Relaxed surfaces of CuV2Te4 (Pm)

Miller indices refer to the conventional cell with roughly a = 6.7 Å, b = 3.8 Å, c = 7.1 Å, beta = 108.2°. A slab's termination, or an adsorbate's site, needn't be the most stable one. Unless it was free, the lattice is the bulk crystal's, which may come from another functional.

A (001) slab (2 Cu, 8 Te and 4 V atoms, net moment 6.8 μB), relaxed in RPBE with the first 7 atoms held:
14
Lattice="3.9811 0 0 0 6.7669 0 0 0 25.88" pbc="T T F"
Te 1.991 5.558 5.986
Te 0 2.123 6.414
V 1.991 3.531 7.725
V 0 6.363 7.748
Te 1.991 1.052 9.208
Te 0 4.303 9.498
Cu 0 6.73 10.546
Te 1.991 3.346 12.797
Te 0 6.722 13.15
V 0 4.152 14.468
V 1.991 1.379 14.581
Te 1.991 5.694 16.039
Te 0 2.125 16.363
Cu 0 4.561 17.12

A (001) slab (2 Cu, 8 Te and 4 V atoms, net moment 6.8 μB), relaxed in RPBE with the first 7 atoms held:
14
Lattice="3.9811 0 0 0 6.7669 0 0 0 25.88" pbc="T T F"
Cu 0 4.582 6.213
Te 0 2.148 6.993
Te 1.991 5.733 7.291
V 1.991 1.403 8.787
V 0 4.206 8.843
Te 0 6.729 10.238
Te 1.991 3.389 10.546
Cu 0 6.707 12.834
Te 0 4.277 13.871
Te 1.991 1.005 14.197
V 1.991 3.494 15.643
V 0 6.318 15.645
Te 0 2.089 16.958
Te 1.991 5.505 17.403

A (001) slab with CO added as an adsorbate (1 C, 4 Cu, 1 O, 16 Te and 8 V atoms, net moment 13.5 μB), relaxed in RPBE with the first 14 atoms held:
30
Lattice="3.9811 6.7669 0 -3.9811 6.7669 0 0 0 25.88" pbc="T T F"
Te -1.991 5.558 5.986
Te 1.991 5.558 5.986
Te 0 2.123 6.414
Te 0 8.89 6.414
V -1.991 3.531 7.725
V 1.991 3.531 7.725
V 0 6.363 7.748
V 0 13.13 7.748
Te -1.991 7.819 9.208
Te 1.991 7.819 9.208
Te 0 4.303 9.498
Te 0 11.07 9.498
Cu 0 6.73 10.546
Cu 0 13.496 10.546
Te -1.954 3.366 12.794
Te 1.963 3.383 12.815
Te 0.003 6.742 13.145
Te 0.008 13.507 13.145
V 0.022 10.928 14.435
V -0.013 4.189 14.567
V -1.985 8.165 14.57
V 1.995 8.16 14.57
Te -1.965 5.695 16.008
Te 1.971 5.682 15.989
Te 0.003 2.136 16.366
Te 0.008 8.909 16.35
Cu 0 11.357 17.066
Cu 0.007 4.588 17.362
C 0.004 4.745 19.198
O 0.002 4.863 20.342

A (001) slab (4 Cu, 16 Te and 8 V atoms, net moment 13.6 μB), relaxed in RPBE with the first 14 atoms held:
28
Lattice="3.9811 6.7669 0 -3.9811 6.7669 0 0 0 25.88" pbc="T T F"
Te -1.991 5.558 5.986
Te 1.991 5.558 5.986
Te 0 2.123 6.414
Te 0 8.89 6.414
V -1.991 3.531 7.725
V 1.991 3.531 7.725
V 0 6.363 7.748
V 0 13.13 7.748
Te -1.991 7.819 9.208
Te 1.991 7.819 9.208
Te 0 4.303 9.498
Te 0 11.07 9.498
Cu 0 6.73 10.546
Cu 0 13.496 10.546
Te -1.994 10.125 12.807
Te 1.988 10.106 12.786
Te -0.005 6.725 13.152
Te 0 13.49 13.152
V -0.019 4.153 14.467
V 0.013 10.918 14.466
V -1.994 8.148 14.585
V 1.987 8.144 14.585
Te -1.992 5.698 16.05
Te 1.986 5.69 16.039
Te -0.005 2.128 16.365
Te -0.001 8.894 16.365
Cu -0.001 4.561 17.122
Cu -0.005 11.33 17.121
